Relaxed structures from a DFT study of Ta substituting for Cu at the (101)[010] symmetric tilt grain boundary in θ-CuAl2

They can include metastable forms and reference structures, such as a clean host or a free molecule. Learned potentials proposed many of the starting structures, and made any amorphous part.

A slab (Al112Cu55Ta), relaxed in r2SCAN with the first 28 atoms held:
168
Lattice="9.0021 -3.8423 0 6.0014 7.6847 0 0 0 38.04" pbc="T T F"
Cu 5.957 0.001 16.125
Cu 11.958 0.001 16.125
Cu 8.958 3.843 16.125
Cu 14.96 3.843 16.125
Al 8.061 -1.443 16.526
Al 5.061 2.399 16.526
Al 11.062 2.399 16.526
Al 8.061 6.241 16.526
Cu 6.03 -1.553 18.077
Al 4.078 0.04 18.078
Al 10.079 0.041 18.078
Al 1.004 0.894 18.084
Al 7.005 0.895 18.084
Cu 3.03 2.289 18.077
Cu 9.031 2.29 18.077
Al 7.079 3.883 18.078
Al 13.08 3.883 18.078
Al 4.005 4.737 18.084
Al 10.006 4.737 18.084
Cu 6.03 6.132 18.077
Al 8.042 -1.456 19.645
Al 5.041 2.386 19.645
Al 11.043 2.386 19.645
Al 8.042 6.228 19.645
Cu 5.951 -0.002 20.035
Cu 11.953 -0.001 20.035
Cu 8.952 3.841 20.035
Cu 14.954 3.84 20.035
Al 7.311 -2.097 6.497
Al 4.309 1.745 6.499
Al 10.311 1.743 6.497
Al 7.31 5.587 6.499
Cu 5.965 -0.025 6.763
Cu 11.967 -0.025 6.761
Cu 8.967 3.817 6.763
Cu 14.968 3.818 6.761
Al 3.987 -1.567 7.147
Al 9.99 -1.566 7.143
Al 6.989 2.274 7.144
Al 12.989 2.275 7.144
Al 2.005 -0.078 8.305
Al 8.008 -0.078 8.304
Al 5.007 3.764 8.303
Al 11.009 3.764 8.304
Cu 5.994 -1.619 8.653
Cu 2.993 2.223 8.654
Cu 8.994 2.223 8.653
Cu 5.992 6.066 8.653
Al 8.011 -3.142 9.007
Al 5.012 0.7 9.008
Al 11.013 0.698 9.006
Al 8.012 4.542 9.007
Al 3.951 -1.643 10.181
Al 9.953 -1.643 10.18
Al 6.953 2.2 10.181
Al 12.953 2.2 10.18
Cu 2.976 0.692 10.53
Cu 8.978 0.692 10.528
Cu 5.976 4.534 10.529
Cu 11.977 4.535 10.529
Al 6.941 -0.801 10.855
Al 3.94 3.041 10.855
Al 9.942 3.04 10.856
Al 6.941 6.884 10.855
Al 8.024 -3.154 12.044
Al 5.024 0.689 12.045
Al 11.024 0.688 12.045
Al 8.024 4.531 12.045
Cu 2.98 -0.81 12.397
Cu 8.981 -0.811 12.396
Cu 5.981 3.032 12.397
Cu 11.982 3.032 12.397
Al 2.023 1.539 12.721
Al 8.025 1.539 12.721
Al 5.023 5.382 12.721
Al 11.024 5.381 12.721
Al 6.938 -0.813 13.91
Al 3.937 3.029 13.91
Al 9.939 3.029 13.91
Al 6.938 6.871 13.91
Cu 8.98 -2.309 14.269
Cu 5.98 1.534 14.271
Cu 11.981 1.533 14.27
Cu 8.981 5.376 14.27
Al 3.948 0.022 14.592
Al 9.948 0.022 14.59
Al 6.948 3.865 14.593
Al 12.949 3.864 14.591
Al 2.08 1.535 15.717
Al 8.084 1.532 15.721
Al 5.081 5.376 15.719
Al 11.083 5.376 15.719
Al 2.079 1.528 20.449
Al 5.083 5.373 20.45
Al 11.075 5.38 20.45
Al 8.076 1.532 20.454
Al 3.947 0.023 21.585
Al 9.944 0.016 21.576
Al 6.952 3.864 21.588
Al 12.945 3.868 21.569
Cu 8.984 -2.317 21.903
Cu 5.972 1.53 21.899
Cu 11.979 1.528 21.885
Cu 8.979 5.377 21.901
Al 6.938 -0.817 22.238
Al 9.933 3.027 22.244
Al 3.931 3.029 22.256
Al 6.945 6.869 22.254
Al 8.021 1.528 23.429
Al 5.026 5.38 23.443
Al 11.03 5.382 23.437
Al 2.032 1.535 23.451
Cu 2.986 -0.814 23.792
Cu 8.965 -0.825 23.779
Cu 5.966 3.021 23.782
Cu 11.979 3.028 23.754
Al 8.016 -3.164 24.125
Al 5.045 0.665 24.144
Al 11.016 0.682 24.107
Al 8.019 4.527 24.125
Al 3.933 3.038 25.323
Al 9.92 3.024 25.251
Al 6.951 6.881 25.318
Al 6.939 -0.838 25.388
Cu 8.967 0.678 25.625
Cu 5.971 4.539 25.645
Cu 11.975 4.549 25.635
Cu 2.995 0.693 25.659
Al 9.95 -1.663 25.99
Al 3.96 -1.646 26.021
Al 6.916 2.174 25.979
Al 12.935 2.207 25.971
Al 11.003 0.699 27.136
Al 8.001 -3.12 27.202
Al 7.987 4.518 27.207
Al 5.02 0.686 27.264
Cu 3.022 2.227 27.53
Cu 8.943 2.235 27.473
Cu 5.982 6.084 27.502
Cu 6.027 -1.677 27.676
Al 10.921 3.729 27.704
Al 2.001 -0.1 27.851
Al 8.034 -0.062 27.87
Al 4.991 3.751 27.874
Al 10.091 -1.569 29.023
Al 13.023 2.259 29.025
Al 6.958 2.352 29.01
Al 9.837 6.019 28.956
Cu 11.936 0.002 29.423
Cu 6.007 7.679 29.394
Cu 6.013 -0.036 29.482
Al 10.2 1.883 29.52
Al 6.906 5.206 29.693
Al 3.799 1.391 29.819
Al 7.693 -1.71 30.085
Ta 11.623 4.335 30.212
Al 2.026 -0.421 31.037
Al 4.789 3.861 31.049
Al 8.029 0.853 31.055
Cu 9.098 5.015 31.134
Cu 5.719 1.566 31.322
Cu 12.107 1.818 31.341
Cu 9.654 -2.346 31.423
Al 4.81 -0.874 31.481
Al 10.514 -0.058 31.564
Al 13.922 3.471 31.569
Al 7.322 3.384 31.686
Al 9.948 2.837 31.941

A slab (Al112Cu55Ta), relaxed in r2SCAN with the first 28 atoms held:
168
Lattice="9.0021 -3.8423 0 6.0014 7.6847 0 0 0 38.04" pbc="T T F"
Cu 5.957 0.001 16.125
Cu 11.958 0.001 16.125
Cu 8.958 3.843 16.125
Cu 14.96 3.843 16.125
Al 8.061 -1.443 16.526
Al 5.061 2.399 16.526
Al 11.062 2.399 16.526
Al 8.061 6.241 16.526
Cu 6.03 -1.553 18.077
Al 4.078 0.04 18.078
Al 10.079 0.041 18.078
Al 1.004 0.894 18.084
Al 7.005 0.895 18.084
Cu 3.03 2.289 18.077
Cu 9.031 2.29 18.077
Al 7.079 3.883 18.078
Al 13.08 3.883 18.078
Al 4.005 4.737 18.084
Al 10.006 4.737 18.084
Cu 6.03 6.132 18.077
Al 8.042 -1.456 19.645
Al 5.041 2.386 19.645
Al 11.043 2.386 19.645
Al 8.042 6.228 19.645
Cu 5.951 -0.002 20.035
Cu 11.953 -0.001 20.035
Cu 8.952 3.841 20.035
Cu 14.954 3.84 20.035
Al 7.31 -2.096 6.5
Al 4.308 1.747 6.498
Al 10.311 1.747 6.499
Al 7.308 5.588 6.497
Cu 5.963 -0.024 6.763
Cu 11.965 -0.024 6.761
Cu 8.964 3.819 6.763
Cu 14.966 3.818 6.761
Al 3.984 -1.567 7.148
Al 9.986 -1.566 7.145
Al 6.985 2.277 7.147
Al 12.988 2.276 7.144
Al 2.003 -0.076 8.304
Al 8.006 -0.077 8.305
Al 5.003 3.766 8.305
Al 11.007 3.764 8.305
Cu 5.992 -1.618 8.654
Cu 2.99 2.225 8.653
Cu 8.992 2.224 8.653
Cu 5.992 6.067 8.654
Al 8.011 -3.143 9.007
Al 5.008 0.702 9.006
Al 11.011 0.701 9.007
Al 8.01 4.543 9.007
Al 3.95 -1.642 10.18
Al 9.951 -1.642 10.18
Al 6.95 2.2 10.18
Al 12.952 2.2 10.18
Cu 2.974 0.693 10.528
Cu 8.976 0.693 10.53
Cu 5.976 4.535 10.529
Cu 11.977 4.535 10.529
Al 6.941 -0.801 10.856
Al 3.94 3.041 10.854
Al 9.942 3.041 10.855
Al 6.94 6.883 10.855
Al 8.023 -3.153 12.045
Al 5.023 0.689 12.044
Al 11.026 0.689 12.043
Al 8.024 4.53 12.044
Cu 2.979 -0.811 12.395
Cu 8.982 -0.81 12.396
Cu 5.98 3.032 12.396
Cu 11.981 3.032 12.397
Al 2.022 1.539 12.722
Al 8.022 1.539 12.722
Al 5.023 5.381 12.721
Al 11.024 5.381 12.721
Al 6.938 -0.814 13.91
Al 3.937 3.028 13.911
Al 9.938 3.028 13.91
Al 6.938 6.872 13.91
Cu 8.981 -2.309 14.27
Cu 5.979 1.533 14.269
Cu 11.981 1.533 14.269
Cu 8.98 5.375 14.269
Al 3.947 0.021 14.591
Al 9.949 0.021 14.592
Al 6.948 3.864 14.592
Al 12.949 3.864 14.592
Al 2.082 1.532 15.72
Al 8.081 1.534 15.718
Al 5.081 5.376 15.719
Al 11.081 5.376 15.719
Al 5.082 5.374 20.448
Al 2.084 1.532 20.453
Al 8.077 1.535 20.451
Al 11.079 5.377 20.45
Al 3.95 0.029 21.587
Al 9.948 0.028 21.569
Al 6.944 3.872 21.584
Al 12.948 3.867 21.567
Cu 8.984 -2.308 21.887
Cu 5.983 1.534 21.9
Cu 11.986 1.527 21.892
Cu 8.979 5.379 21.894
Al 6.948 -0.809 22.249
Al 3.946 3.03 22.247
Al 9.94 3.029 22.248
Al 6.94 6.874 22.248
Al 2.035 1.539 23.438
Al 8.028 1.534 23.444
Al 5.032 5.371 23.444
Al 11.031 5.377 23.423
Cu 2.974 -0.811 23.781
Cu 9.002 -0.805 23.766
Cu 5.982 3.03 23.787
Cu 11.983 3.019 23.759
Al 8.036 -3.159 24.096
Al 5.01 0.696 24.125
Al 11.044 0.68 24.12
Al 8.019 4.531 24.121
Al 6.954 -0.785 25.25
Al 3.924 3.009 25.338
Al 9.95 3.044 25.304
Al 6.931 6.85 25.319
Cu 9 0.708 25.645
Cu 11.993 4.523 25.607
Cu 2.952 0.678 25.666
Cu 5.972 4.518 25.663
Al 3.935 -1.659 25.973
Al 9.938 -1.641 25.983
Al 12.927 2.15 25.99
Al 6.959 2.19 26.011
Al 8.059 -3.209 27.057
Al 4.98 0.731 27.172
Al 11.024 0.659 27.218
Al 8.066 4.539 27.196
Cu 5.989 -1.583 27.397
Cu 9.045 2.216 27.534
Cu 2.906 2.147 27.561
Cu 5.995 5.981 27.553
Al 8.055 -0.141 27.813
Al 11.091 3.718 27.844
Al 2.012 -0.195 27.906
Al 4.978 3.633 27.865
Al 12.917 2.114 29.027
Al 7.022 2.236 29.015
Al 4.034 -1.614 29.101
Al 9.843 -1.738 29.185
Cu 5.964 -0.059 29.314
Al 6.986 -2.411 29.405
Cu 2.926 3.614 29.441
Cu 9.115 3.734 29.434
Cu 5.91 7.496 29.419
Al 3.849 1.255 29.831
Al 10.005 1.424 29.795
Al 7.14 5.263 29.76
Al 5.029 3.678 30.847
Al 7.988 0.009 30.879
Al 11.337 3.695 30.994
Al 1.816 -0.061 31.174
Cu 6.015 1.468 31.199
Cu 12.009 1.297 31.3
Cu 9.252 5.314 31.323
Al 5.694 -1.336 31.549
Ta 8.428 -2.563 31.591
Al 10.539 -0.807 31.621
Al 7.791 3.183 31.553
Al 5.178 6.299 31.599
